Relaxed surfaces of In3Se4 (P-3m1)

Miller indices refer to the conventional cell with roughly a = 8.0 Å, c = 10.2 Å. A slab's termination, or an adsorbate's site, needn't be the most stable one. Unless it was free, the lattice is the bulk crystal's, which may come from another functional.

A (0001) slab (36 In and 48 Se atoms), relaxed in r2SCAN+rVV10:
84
Lattice="7.9513 0 0 0 13.772 0 0 0 33.8734" pbc="T T F"
In 0 0 6.926
Se 0 2.28 8.894
Se 3.976 2.279 8.911
Se 1.983 5.733 8.852
Se 5.969 5.733 8.852
Se 0 9.206 8.919
Se 3.976 9.201 8.858
Se 1.978 12.638 8.901
Se 5.973 12.638 8.901
In 3.976 4.612 10.195
In 0 4.651 10.229
In 2.008 8.02 10.198
In 5.944 8.02 10.198
In 1.997 1.162 10.3
In 5.954 1.162 10.3
In 3.976 11.425 10.28
In 0 11.473 10.309
Se 0 0 12.098
Se 1.966 3.448 12.082
Se 5.986 3.448 12.082
Se 0 6.878 12.092
Se 3.976 6.897 12.075
Se 2 10.351 12.104
Se 5.951 10.351 12.104
Se 3.976 13.742 12.09
In 3.976 2.303 13.755
In 0 9.178 13.785
In 0 2.35 13.879
In 1.948 5.731 13.868
In 6.003 5.731 13.868
In 3.976 9.216 13.89
In 2.021 12.597 13.898
In 5.93 12.597 13.898
Se 1.978 1.147 15.288
Se 5.973 1.147 15.288
Se 0 4.6 15.302
Se 3.976 4.606 15.272
Se 1.999 8.028 15.298
Se 5.952 8.028 15.298
Se 0 11.489 15.31
Se 3.976 11.475 15.319
In 0 0.016 16.934
In 3.976 6.87 16.94
Se 0 2.28 18.601
Se 3.976 2.286 18.571
Se 1.998 5.739 18.585
Se 5.954 5.739 18.585
Se 0 9.184 18.555
Se 3.976 9.169 18.563
Se 1.976 12.631 18.575
Se 5.975 12.631 18.575
In 2.027 1.155 20.006
In 5.924 1.155 20.006
In 3.976 4.536 19.994
In 1.955 8.061 19.975
In 5.997 8.061 19.975
In 0 11.443 19.983
In 0 4.583 20.118
In 3.976 11.48 20.088
Se 3.976 0.008 21.782
Se 2.01 3.438 21.791
Se 5.941 3.438 21.791
Se 0 6.916 21.783
Se 3.976 6.886 21.776
Se 1.975 10.307 21.77
Se 5.976 10.307 21.77
Se 0 13.761 21.798
In 3.976 2.235 23.644
In 1.979 5.724 23.573
In 5.973 5.724 23.573
In 0 9.233 23.593
In 3.976 9.185 23.564
In 0 2.274 23.679
In 1.968 12.638 23.676
In 5.983 12.638 23.676
Se 1.993 1.153 25.021
Se 5.958 1.153 25.021
Se 0 4.607 24.963
Se 3.976 4.606 24.98
Se 1.997 8.021 24.973
Se 5.954 8.021 24.973
Se 0 11.457 25.016
Se 3.976 11.452 24.954
In 3.976 6.886 26.947

A (10-10) slab (18 In and 24 Se atoms), relaxed in r2SCAN+rVV10 with the first 18 atoms held:
42
Lattice="7.9513 0 0 0 9.7667 0 0 0 28.112" pbc="T T F"
Se 1.995 1.657 11.756
Se 5.956 1.657 11.756
In 1.965 6.692 11.774
In 5.986 6.692 11.774
In 3.976 3.075 12.934
In 0 3.162 12.908
Se 0 8.094 12.908
Se 3.976 8.109 12.9
Se 1.988 4.883 14.056
Se 5.963 4.883 14.056
Se 0 1.657 15.212
Se 3.976 1.673 15.204
In 3.976 6.604 15.204
In 0 6.692 15.178
In 2.01 3.075 16.338
In 5.941 3.075 16.338
Se 1.98 8.109 16.356
Se 5.971 8.109 16.356
Se 5.26 4.835 7.252
In 0.071 5.671 7.597
Se 0.273 2.588 7.819
Se 4.15 1.516 8.358
In 4.189 6.612 8.673
In 6.101 3.065 9.307
In 2.192 2.846 9.449
Se 2.134 8.046 9.391
Se 6.103 8.15 9.539
In 4.083 9.665 10.476
Se 3.647 4.823 10.686
Se 7.682 4.916 10.704
Se 3.706 4.851 17.408
Se 7.622 4.944 17.426
In 0.107 0.102 17.636
Se 2.127 1.617 18.573
Se 6.109 1.721 18.721
In 6.167 6.921 18.663
In 2.126 6.702 18.805
In 0.214 3.155 19.439
Se 0.175 8.251 19.754
Se 4.249 7.179 20.293
In 4.046 4.095 20.515
Se 1.284 4.932 20.86

A (01-12) slab (27 In and 36 Se atoms), relaxed in r2SCAN+rVV10 with the first 23 atoms held:
63
Lattice="7.9513 0 0 0 16.8836 0 0 0 26.2901" pbc="T T F"
Se 1.988 11.25 11.153
Se 5.963 11.25 11.153
Se 0 0.906 11.836
Se 3.976 0.905 11.854
In 0 9.319 11.893
In 3.976 9.289 11.98
In 2.01 16.052 12.341
In 5.941 16.052 12.341
Se 1.995 7.508 12.454
Se 5.956 7.508 12.454
In 3.976 5.617 13.145
Se 0 14.059 13.145
Se 3.976 14.059 13.145
Se 1.995 3.726 13.836
Se 5.956 3.726 13.836
In 2.01 12.066 13.949
In 5.941 12.066 13.949
In 3.976 1.945 14.31
In 0 1.915 14.397
Se 3.976 10.329 14.436
Se 0 10.327 14.454
Se 1.988 16.867 15.137
Se 5.963 16.867 15.137
Se 1.997 3.757 6.438
Se 5.906 5.922 7.216
Se 6.012 2.11 7.618
In 7.752 4.052 7.71
In 4.173 3.961 7.753
Se 4.087 11.928 7.809
Se 0.198 12.112 7.785
In 2.028 10.394 8.616
In 6.163 10.586 8.558
In 0.009 0.372 8.822
Se 3.564 8.282 8.9
Se 7.689 8.538 9.067
Se 2.12 14.981 9.819
Se 6.049 14.986 9.805
In 6.072 6.417 9.887
In 2.144 6.423 10.063
Se 0.181 4.745 10.261
In 4.057 13.236 10.284
In 0.114 13.318 10.306
Se 4.067 4.632 10.375
Se 4.067 6.602 15.915
Se 0.181 6.489 16.03
In 0.114 14.8 15.984
In 4.057 14.881 16.006
In 2.144 4.811 16.227
In 6.072 4.816 16.404
Se 2.12 13.137 16.471
Se 6.049 13.132 16.485
Se 7.689 2.696 17.223
Se 3.564 2.952 17.391
In 0.009 10.862 17.468
In 6.163 0.648 17.732
In 2.028 0.84 17.674
In 4.173 7.273 18.537
Se 0.198 16.005 18.505
Se 4.087 16.189 18.481
In 7.752 7.182 18.58
Se 6.012 9.124 18.672
Se 5.906 5.312 19.075
Se 1.997 7.477 19.852

A (02-21) slab (36 In and 48 Se atoms), relaxed in r2SCAN+rVV10 with the first 38 atoms held:
84
Lattice="7.9513 0 0 -3.9756 20.7117 0 0 0 28.4259" pbc="T T F"
Se 1.995 0.346 11.514
Se 5.956 0.346 11.514
Se 0 10.686 11.514
Se 3.976 10.698 11.501
In 3.976 2.289 12.041
Se 1.995 4.233 12.568
Se 5.956 4.233 12.568
Se 0 14.593 12.58
Se 3.976 14.604 12.567
In 0 6.035 13.154
In 3.976 5.961 13.208
In -2.01 16.304 13.171
In 2.01 16.304 13.171
Se 1.988 8.04 13.664
Se 5.963 8.04 13.664
Se 0 18.395 13.664
Se 3.976 18.395 13.664
In 0 10.118 14.121
In 3.976 10.044 14.175
In -2.01 20.487 14.158
In 2.01 20.487 14.158
Se 3.976 1.487 14.748
Se 0 1.475 14.762
Se -1.98 11.847 14.761
Se 1.98 11.847 14.761
In 0 13.79 15.288
Se 0 5.382 15.827
Se 3.976 5.393 15.814
Se -1.98 15.733 15.815
Se 1.98 15.733 15.815
In 2.01 7.093 16.418
In 5.941 7.093 16.418
In 3.976 17.536 16.401
In 0 17.462 16.455
Se 0 9.184 16.911
Se 3.976 9.184 16.911
Se -1.988 19.54 16.911
Se 1.988 19.54 16.911
Se 5.234 5.853 7.25
In 0.062 6.687 7.327
In 4.179 8.021 8.008
Se 2.142 9.644 8.161
Se 5.985 9.872 8.267
Se 0.207 3.851 8.546
Se 2.12 13.687 8.845
Se -2.176 13.765 8.791
In 3.975 11.647 8.922
Se 4.104 2.97 9.43
In 6.014 4.808 9.764
In -0.026 14.952 9.867
In 2.156 4.622 9.97
In 3.943 15.194 9.997
Se 1.991 17.272 10.347
Se -0.318 7.015 10.441
Se -1.965 17.281 10.36
Se 3.615 6.881 10.463
In 1.897 9.006 10.804
In 6.028 9.104 10.847
In 3.977 19.089 10.995
In -0.001 19.196 11.081
In -1.972 11.359 17.345
In -0.037 0.933 17.379
In 3.956 0.843 17.52
In 1.973 11.317 17.592
Se 1.951 2.682 17.912
Se -0.002 13.07 17.884
Se 5.965 2.683 18.005
In 0.064 4.735 18.724
Se 4.077 12.467 18.683
Se 2.158 6.403 19.036
Se 6.139 6.634 19.168
Se 0.114 16.967 19.214
Se 4.081 16.953 19.203
In 0.287 8.179 19.409
In -1.937 18.638 19.459
In 2.067 18.649 19.476
In 4.107 9.708 20.081
Se 1.302 10.349 20.193
Se -0.586 20.621 20.374
In 2.329 2.352 20.516
Se 3.427 20.551 20.517
In 6.129 2.122 20.598
Se 0.214 3.669 21.252
Se 4.273 3.304 21.83

A (10-10) slab (18 In and 24 Se atoms), relaxed in r2SCAN+rVV10 with the first 14 atoms held:
42
Lattice="7.9513 0 0 0 9.7667 0 0 0 26.9905" pbc="T T F"
Se 1.995 1.657 11.756
Se 5.956 1.657 11.756
In 1.965 6.692 11.774
In 5.986 6.692 11.774
In 3.976 3.075 12.934
In 0 3.162 12.908
Se 0 8.094 12.908
Se 3.976 8.109 12.9
Se 1.988 4.883 14.056
Se 5.963 4.883 14.056
Se 0 1.657 15.212
Se 3.976 1.673 15.204
In 3.976 6.604 15.204
In 0 6.692 15.178
Se 2.019 4.81 7.423
Se 5.932 4.81 7.423
Se 0 1.339 8.265
Se 3.976 1.469 8.325
In 0 6.194 8.467
In 3.976 6.221 8.577
In 1.871 2.762 9.206
In 6.081 2.762 9.206
Se 2.036 7.988 9.397
Se 5.915 7.988 9.397
In 3.976 9.721 10.52
Se 0 4.896 10.802
Se 3.976 4.922 10.93
In 2.055 3.04 16.324
In 5.896 3.04 16.324
Se 1.98 8.234 16.288
Se 5.971 8.234 16.288
Se 3.976 4.812 17.307
Se 0 5.143 17.618
In 0 0.175 17.722
Se 1.957 1.775 18.642
Se 5.994 1.775 18.642
In 1.951 6.937 18.561
In 6 6.937 18.561
Se 0 8.241 19.821
In 0 3.373 20.03
In 3.976 3.495 20.041
Se 3.976 7.028 20.164

A (01-11) slab (18 In and 24 Se atoms), relaxed in r2SCAN+rVV10 with the first 21 atoms held:
42
Lattice="7.9513 0 0 -3.9756 11.9501 0 0 0 23.0007" pbc="T T F"
In 0 0.061 10.024
In 3.976 0.117 9.952
Se 1.995 1.955 10.098
Se 5.956 1.955 10.098
In 3.976 3.968 10.077
Se 1.995 5.981 10.057
Se 5.956 5.981 10.057
In 0 7.875 10.131
Se -1.988 9.943 10.077
Se 1.988 9.943 10.077
In 3.976 7.819 10.203
In 1.965 2.124 12.798
In 5.986 2.124 12.798
Se 0 3.924 12.917
Se 3.976 3.931 12.901
Se 0 7.973 12.881
Se 3.976 7.98 12.865
Se 0 11.927 12.891
Se 3.976 11.927 12.891
In -2.01 9.78 12.985
In 2.01 9.78 12.985
Se 0 4.35 6.531
Se 3.976 7.926 7.244
Se 0 11.88 7.242
Se 3.976 4.035 7.324
Se 0 8.036 7.286
In -1.985 10.057 7.35
In 1.984 10.057 7.349
Se 3.975 11.841 7.253
In 1.952 5.771 7.391
In 5.998 5.771 7.391
In 0.001 4.064 15.552
In 3.977 4.267 15.603
In 0 11.847 15.594
In 3.975 11.914 15.625
Se 1.986 1.928 15.722
Se 5.965 1.927 15.725
In 0.002 7.707 15.692
Se -1.989 9.988 15.748
Se 1.989 9.986 15.749
Se -1.882 5.735 16.309
Se 1.884 5.732 16.311

A (12-32) slab (45 In and 60 Se atoms), relaxed in r2SCAN+rVV10 with the first 39 atoms held:
105
Lattice="12.5941 0 0 2.5541 18.4867 0 0 0 25.8241" pbc="T T F"
Se 10.059 1.178 11.013
Se 5.029 10.429 11.005
In 3.654 1.12 11.105
In 11.199 10.386 11.079
In 7.632 2.435 11.337
In 2.679 11.734 11.313
Se 1.285 2.401 11.361
Se 8.871 11.658 11.36
Se 5.042 3.593 11.764
Se 12.616 12.837 11.764
In 2.452 4.752 12.19
Se 8.799 4.785 12.166
In 9.959 13.939 12.214
Se 3.767 14.016 12.168
In 6.43 6.067 12.422
In 14.033 15.287 12.449
Se 12.62 6.008 12.514
Se 7.609 15.244 12.523
Se 3.787 7.187 12.912
In 10.084 7.187 12.912
Se 11.361 16.43 12.912
Se 7.549 8.365 13.31
Se 2.519 17.616 13.301
In 13.738 8.306 13.402
In 8.689 17.573 13.375
In 10.21 0.434 13.61
In 5.122 9.621 13.634
Se 3.807 0.358 13.657
Se 11.369 9.588 13.658
Se 7.552 1.537 14.06
Se 2.532 10.78 14.06
In 4.895 2.639 14.511
Se 11.297 2.715 14.464
In 12.537 11.938 14.487
Se 6.289 11.972 14.463
In 8.969 3.987 14.745
In 3.92 13.254 14.719
Se 2.545 3.944 14.819
Se 10.11 13.195 14.811
Se 7.432 17.575 7.064
In 9.681 8.679 7.327
Se 7.593 10.691 7.445
Se 3.629 9.092 7.526
Se 11.473 17.86 7.593
Se 0.223 0.735 7.83
Se 3.327 2.903 7.795
In 2.774 0.247 7.942
In 6.776 0.624 7.993
In 1.499 10.374 8.247
Se 11.582 11.037 8.182
Se 11.463 4.586 8.431
In 5.153 11.299 8.383
Se 7.312 3.101 8.545
Se 2.647 12.683 8.683
In 0.899 3.141 8.817
Se 6.152 13.918 8.859
In 8.353 12.612 9.001
In 12.562 13.59 9.044
In 5.093 4.369 9.167
Se 10.036 14.752 9.442
Se 2.377 5.956 9.563
Se 6.178 6.72 9.698
In 7.511 16.063 9.697
In 12.338 6.429 9.937
Se 13.901 16.058 9.881
In 3.921 8.091 10.084
In 11.541 17.329 10.14
Se 10.256 8.041 10.166
Se 5.087 17.358 10.224
In 15.12 18.427 10.501
Se 8.874 18.464 10.659
Se 1.322 9.425 10.761
Se 13.831 14.309 15.072
Se 6.276 5.125 15.223
In 7.512 14.431 15.322
Se 10.06 6.225 15.722
In 3.66 6.333 15.731
Se 5.033 15.493 15.653
In 7.674 7.527 16.044
Se 1.318 7.554 16.004
In 11.292 15.413 15.96
Se 8.95 16.757 16.02
In 2.808 17.1 16.018
Se 12.579 17.925 16.195
Se 5.023 8.844 16.418
In 7.603 0.7 16.622
In 2.427 9.909 16.623
In 6.925 11.071 16.844
In 11.421 1.96 17.02
Se 12.555 10.919 17.016
Se 5.247 1.866 17.218
Se 8.86 9.518 17.157
Se 1.161 0.846 17.387
In 1.975 3.426 17.411
Se 3.492 12.284 17.559
In 13.635 13.198 17.63
In 5.942 4.302 17.797
Se 7.537 13.4 17.811
In 9.765 4.966 18.04
Se 9.046 2.375 18.121
Se 3.59 5.329 18.327
Se 11.97 14.879 18.44
Se 12.191 4.075 18.525
In 5.062 14.691 18.481
Se 7.536 6.057 18.803

A (01-12) slab (27 In and 36 Se atoms), relaxed in r2SCAN+rVV10 with the first 25 atoms held:
63
Lattice="7.9513 0 0 0 16.8836 0 0 0 27.5988" pbc="T T F"
Se 1.995 3.726 11.844
Se 5.956 3.726 11.844
In 2.01 12.066 11.957
In 5.941 12.066 11.957
In 3.976 1.945 12.319
In 0 1.915 12.405
Se 3.976 10.329 12.445
Se 0 10.327 12.462
Se 1.988 16.867 13.145
Se 5.963 16.867 13.145
Se 0 6.522 13.846
Se 3.976 6.523 13.828
In 3.976 14.936 13.885
In 0 14.906 13.971
In 1.965 4.785 14.333
In 5.986 4.785 14.333
Se 1.98 13.125 14.446
Se 5.971 13.125 14.446
Se 0 2.792 15.137
Se 3.976 2.792 15.137
In 0 11.234 15.137
Se 1.98 9.343 15.827
Se 5.971 9.343 15.827
In 1.965 0.799 15.94
In 5.986 0.799 15.94
In 0 0.051 6.952
Se 1.974 14.832 7.873
Se 5.977 14.832 7.873
In 0 13.148 8.692
In 3.976 13.096 8.663
Se 2.003 11.21 9.141
Se 5.948 11.21 9.141
Se 0 0.886 9.806
Se 3.976 0.902 9.825
Se 2.11 7.416 9.871
Se 5.841 7.416 9.871
In 3.976 9.268 10.039
In 0 9.023 10.081
In 2.008 16.079 10.339
In 5.943 16.079 10.339
In 3.976 5.836 11.171
Se 0 14.07 11.247
Se 3.976 14.066 11.205
In 0 7.575 16.383
Se 0 15.943 16.397
Se 3.976 15.962 16.36
In 3.976 7.528 16.512
Se 1.931 5.571 17.124
Se 6.02 5.571 17.124
Se 0 12.297 17.699
In 3.976 3.34 17.97
In 0 3.572 17.997
In 1.86 10.496 18.205
In 6.091 10.496 18.205
Se 1.917 1.798 18.438
Se 6.034 1.798 18.438
Se 3.976 11.696 19.003
Se 0 8.669 19.085
Se 3.976 8.064 19.604
In 2.185 6.157 19.741
In 5.766 6.157 19.741
Se 3.976 4.356 20.481
Se 0 4.954 20.519

A (12-32) slab (45 In and 60 Se atoms), relaxed in r2SCAN+rVV10 with the first 42 atoms held:
105
Lattice="12.5941 0 0 2.5541 18.4867 0 0 0 25.4215" pbc="T T F"
Se 6.297 5.13 10.615
In 7.574 14.373 10.615
Se 13.871 14.373 10.615
Se 10.049 6.316 11.005
Se 5.039 15.551 11.013
In 3.625 6.273 11.079
In 11.228 15.493 11.105
In 7.7 7.621 11.313
In 2.612 16.808 11.337
Se 1.297 7.544 11.36
Se 8.859 16.775 11.361
Se 5.042 8.723 11.764
Se 12.616 17.967 11.764
In 7.472 0.638 12.19
Se 1.225 0.672 12.166
In 2.385 9.825 12.214
Se 8.787 9.902 12.168
In 11.45 1.953 12.422
In 6.459 11.173 12.449
Se 5.046 1.895 12.514
Se 12.629 11.131 12.523
In 2.51 3.073 12.912
Se 8.807 3.073 12.912
Se 3.787 12.316 12.912
Se 12.569 4.251 13.31
Se 7.539 13.502 13.301
In 6.164 4.193 13.402
In 13.709 13.46 13.375
In 10.142 5.508 13.634
In 5.189 14.808 13.61
Se 3.795 5.475 13.658
Se 11.381 14.731 13.657
Se 7.552 6.666 14.06
Se 2.532 15.91 14.06
In 4.962 7.825 14.487
Se 11.309 7.858 14.463
In 12.469 17.012 14.511
Se 6.277 17.089 14.464
In 8.94 9.14 14.719
In 3.949 18.36 14.745
Se 2.536 9.082 14.811
Se 10.119 18.317 14.819
Se 12.415 13.49 7.002
Se 5.002 3.968 7.127
Se 12.952 6.228 7.341
Se 8.905 4.939 7.517
Se 3.886 13.844 7.54
In 2.671 5.032 7.778
Se 10.859 17.2 7.831
In 10.288 14.592 7.928
Se 7.722 15.068 7.912
In 14.303 15.035 7.962
In 6.494 5.92 8.068
In 10.455 7.003 8.346
Se 3.769 7.42 8.312
Se 11.499 9.532 8.542
Se 14.813 17.514 8.536
Se 7.452 8.349 8.62
Se 3.873 0.512 8.655
In 1.178 8.279 8.845
In 8.427 17.505 8.805
In 10.053 0.332 9.186
In 5.114 9.609 9.203
Se 2.596 10.742 9.525
In 12.55 11.876 9.544
Se 7.602 1.76 9.561
In 4.922 2.597 9.757
Se 11.348 2.623 9.766
Se 6.341 11.953 9.877
In 9.074 3.95 10.042
In 3.947 13.228 10.065
Se 2.561 3.941 10.197
Se 10.132 13.23 10.216
Se 6.248 10.24 15.069
Se 11.298 1.082 15.242
In 12.575 10.35 15.274
Se 2.46 2.167 15.593
Se 10.096 11.366 15.623
In 8.692 2.209 15.738
In 12.736 3.488 15.86
In 3.711 11.289 15.892
Se 6.354 3.422 16.049
Se 14.015 12.66 15.999
In 7.806 12.838 16.052
Se 10.018 4.736 16.39
Se 4.987 14.087 16.487
In 7.439 5.792 16.623
In 2.59 15.235 16.677
In 11.924 6.959 16.849
In 6.656 16.207 16.889
Se 4.975 6.815 17.03
Se 12.645 15.944 17.106
Se 8.985 15.084 17.189
Se 1.104 5.265 17.431
In 9.697 17.659 17.423
Se 8.509 8.193 17.547
In 6.057 9.094 17.625
In 13.578 18.311 17.615
Se 12.595 9.289 17.761
Se 3.496 17.628 17.751
Se 8.847 1.063 18.344
Se 4.416 10.823 18.385
Se 7.31 18.221 18.398
In 2.674 1.715 18.458
In 10.121 10.595 18.455

A (12-31) slab (45 In and 60 Se atoms), relaxed in r2SCAN+rVV10 with the first 42 atoms held:
105
Lattice="12.5941 0 0 -0.044 16.8836 0 0 0 28.242" pbc="T T F"
In 0.125 2.726 12.2
In 6.386 11.136 12.228
Se 12.569 0.026 12.284
In 6.164 0.131 12.312
Se 6.317 2.794 12.259
Se 12.572 5.633 12.27
Se 6.233 8.473 12.282
In 12.425 8.541 12.341
Se -0.019 11.241 12.256
Se 6.253 14.075 12.27
In 2.51 0.007 13.528
Se 8.807 0.007 13.528
Se 2.475 2.83 13.537
In 2.568 5.581 13.504
Se 8.815 5.614 13.528
Se 2.488 8.448 13.528
Se 8.755 11.283 13.527
In 8.925 13.983 13.5
Se 2.501 14.066 13.518
In 8.645 2.914 13.555
In 2.408 11.316 13.552
In 5.145 8.356 14.715
In 11.406 16.766 14.743
Se 11.317 2.822 14.785
Se 4.995 5.656 14.799
In 11.184 5.761 14.827
Se 11.337 8.424 14.774
Se 4.998 11.263 14.785
Se 11.253 14.103 14.797
Se 5.002 16.871 14.771
In 4.851 14.171 14.855
Se 1.225 0.029 16.042
In 1.395 2.729 16.015
Se 7.565 2.813 16.033
Se 1.233 5.637 16.043
In 7.53 5.637 16.043
Se 1.241 11.244 16.043
In 7.588 11.211 16.019
Se 7.508 14.078 16.043
In 7.472 0.062 16.067
In 1.071 8.544 16.07
Se 7.495 8.46 16.052
Se 3.283 10.855 6.701
Se 2.832 5.949 7.049
In 3.184 8.461 7.536
Se 5.148 3.011 8.084
Se 11.262 10.952 8.308
In 2.998 1.058 8.418
Se 11.569 5.938 8.441
In 4.899 11.633 8.546
Se 5.204 14.242 8.551
In 5.172 5.544 8.712
Se 5.475 8.214 8.731
In 11.521 8.45 8.913
In 1.425 5.218 9.202
Se 7.895 5.17 9.203
Se 1.507 13.891 9.286
Se 0.997 2.733 9.626
Se 1.504 8.873 9.694
Se 7.421 11.29 9.657
In 0.872 11.508 9.742
Se 7.579 0.096 9.796
In 7.106 2.763 9.784
In 7.439 13.992 9.878
In 10.008 5.579 10.842
In 9.998 11.255 10.842
Se 3.505 5.691 10.884
In 3.515 14.213 10.903
Se 9.927 14.159 10.855
In 3.968 8.352 11.027
In 9.97 0.058 11.052
Se 10.035 8.384 11.076
Se 3.891 11.28 11.059
Se 3.731 16.87 11.101
Se 10.126 2.803 11.187
In 4.167 4.904 17.147
Se 10.093 0.072 17.174
Se 10.081 11.211 17.215
Se 9.948 5.615 17.299
Se 3.916 8.648 17.325
In 10.201 13.943 17.303
Se 3.8 13.955 17.361
Se 3.51 2.566 17.542
In 3.462 11.343 17.528
In 9.913 2.903 17.639
In 12.404 5.704 18.289
In 6.334 8.165 18.406
In 6.249 14.157 18.407
Se 6.062 16.815 18.437
Se 12.516 3.11 18.488
Se 6.257 5.528 18.517
Se 6.463 11.496 18.605
Se 12.506 14.012 18.563
Se 0.212 8.236 18.669
In 0.349 0.039 18.857
In 12.556 11.381 18.913
In 8.499 0.103 19.451
In 8.918 10.637 19.516
Se 8.707 14.41 19.761
Se 2.374 11.147 19.915
Se 9.055 2.444 20.092
In 2.75 8.313 20.124
Se 7.928 8.457 20.343
Se 10.954 11.192 21.009
In 11.278 14.083 21.271

A (10-12) slab (27 In and 36 Se atoms), relaxed in r2SCAN+rVV10 with the first 31 atoms held:
63
Lattice="7.9513 0 0 0 16.8836 0 0 0 30.2443" pbc="T T F"
In 1.965 13.992 12.99
In 5.986 13.992 12.99
Se 1.988 0.016 13.145
Se 5.963 0.016 13.145
Se 1.98 5.624 13.123
Se 5.971 5.624 13.123
Se 1.995 11.293 13.167
Se 5.956 11.293 13.167
In 2.01 2.924 13.3
In 5.941 2.924 13.3
In 3.976 11.152 15.004
Se 0 2.826 15.108
Se 3.976 2.81 15.1
In 0 5.65 15.137
In 0 11.224 15.061
Se 0 14.092 15.137
Se 3.976 14.092 15.137
In 0 0.076 15.213
Se 0 8.474 15.166
Se 3.976 8.49 15.173
In 3.976 0.148 15.269
In 2.01 8.375 16.973
In 5.941 8.375 16.973
Se 1.995 0.007 17.107
Se 5.956 0.007 17.107
Se 1.988 11.283 17.128
Se 5.963 11.283 17.128
Se 1.98 5.676 17.15
Se 5.971 5.676 17.15
In 1.965 14.191 17.283
In 5.986 14.191 17.283
In 0.175 16.564 6.858
Se 0.16 2.557 6.95
Se 4.255 3.819 7.721
In 6.178 2.443 8.661
In 2.024 2.955 8.809
Se 5.881 16.766 9.146
Se 1.958 0.228 9.204
Se 1.141 5.534 9.177
In 3.911 5.718 10.193
In 3.971 11.128 10.932
In 3.933 0.035 11.028
In 7.915 16.735 10.966
Se 7.5 2.683 11.093
Se 0.005 14.096 11.187
Se 3.966 14.156 11.215
Se 3.671 2.781 11.252
In 0.028 5.362 11.46
In 0.031 5.975 18.825
Se 3.823 8.622 18.891
Se 3.964 13.947 19.017
Se 7.567 8.653 19.141
Se 0.009 14.051 19.067
In 3.913 11.305 19.416
In 7.934 11.45 19.465
In 3.861 5.891 19.941
Se 1.245 5.783 21.05
Se 1.96 11.035 21.166
Se 5.894 11.419 21.179
In 1.941 8.395 21.773
In 6.254 8.914 21.755
Se 4.275 7.424 22.451
Se 0.079 8.538 23.504

A (10-12) slab (45 In and 60 Se atoms), relaxed in r2SCAN+rVV10 with the first 31 atoms held:
105
Lattice="7.9513 0 0 0 16.8836 0 0 0 38.211" pbc="T T F"
In 2.01 8.375 16.973
In 5.941 8.375 16.973
Se 1.995 0.007 17.107
Se 5.956 0.007 17.107
Se 1.988 11.283 17.128
Se 5.963 11.283 17.128
Se 1.98 5.676 17.15
Se 5.971 5.676 17.15
In 1.965 14.191 17.283
In 5.986 14.191 17.283
In 0 5.535 18.988
In 3.976 5.607 19.044
In 3.976 0.033 19.12
Se 3.976 2.857 19.149
Se 0 8.475 19.12
Se 3.976 8.475 19.12
Se 0 14.077 19.084
Se 3.976 14.093 19.091
Se 0 2.873 19.157
In 3.976 11.342 19.196
In 0 11.414 19.252
In 1.965 2.758 20.957
In 5.986 2.758 20.957
Se 1.995 0.059 21.133
Se 5.956 0.059 21.133
Se 1.988 5.666 21.112
Se 5.963 5.666 21.112
Se 1.98 11.273 21.09
Se 5.971 11.273 21.09
In 2.01 8.574 21.267
In 5.941 8.574 21.267
Se 0.109 2.527 6.901
In 0.183 16.516 6.953
Se 4.259 3.761 7.738
In 6.196 2.411 8.696
In 1.967 2.959 8.721
Se 1.269 5.538 9.189
Se 5.873 16.759 9.207
Se 1.97 0.308 9.273
In 4.071 5.655 10.099
In 3.942 11.113 10.916
In 7.91 16.745 11.042
In 3.926 0.031 11.116
Se 7.472 2.715 11.083
Se 0.005 14.097 11.2
Se 3.929 14.126 11.192
Se 3.671 2.819 11.417
In 0.23 5.291 11.487
Se 6.1 5.78 13.008
In 1.969 13.998 13.016
In 5.941 14.005 12.971
In 5.782 3.094 13.22
Se 1.976 11.304 13.174
Se 5.944 11.315 13.16
Se 1.953 16.871 13.187
Se 5.897 16.857 13.162
Se 2.063 5.704 13.288
In 2.208 3.061 13.609
Se 7.922 2.855 14.968
In 3.967 11.155 14.994
In 7.935 11.253 15.027
In 7.929 5.709 15.054
Se 3.959 14.062 15.14
Se 7.93 14.051 15.135
In 7.932 0.085 15.217
Se 3.977 8.496 15.166
Se 7.95 8.508 15.185
In 3.981 0.103 15.27
Se 4.149 2.811 15.307
Se 4.201 14.16 22.888
Se 3.926 2.909 23.007
Se 7.925 2.874 23.009
Se 7.948 8.426 23.04
In 3.975 16.853 22.983
In 7.918 0.01 23.059
Se 3.979 8.44 23.065
In 7.935 11.23 23.227
In 7.929 5.65 23.289
In 3.951 5.781 23.315
Se 7.93 14.135 23.254
In 2.239 13.916 24.559
Se 2.102 11.289 24.924
Se 1.94 0.139 24.955
Se 5.871 0.196 24.965
In 5.798 13.891 25.025
Se 5.945 5.55 25.064
Se 1.954 5.578 25.056
In 2.008 2.921 25.256
Se 6.169 11.228 25.292
In 5.917 2.918 25.384
Se 3.703 14.258 26.729
In 0.325 11.804 26.771
Se 0.033 2.758 27.043
Se 3.908 2.72 27.079
Se 7.443 14.363 27.158
In 3.941 0.047 27.293
In 0.04 0.185 27.539
In 4.115 11.487 28.125
Se 1.364 11.5 29.036
Se 5.869 0.217 29.122
Se 2.058 16.652 29.132
In 1.966 14.045 29.847
In 6.301 14.619 29.767
Se 4.323 13.174 30.519
Se 0.104 14.311 31.551
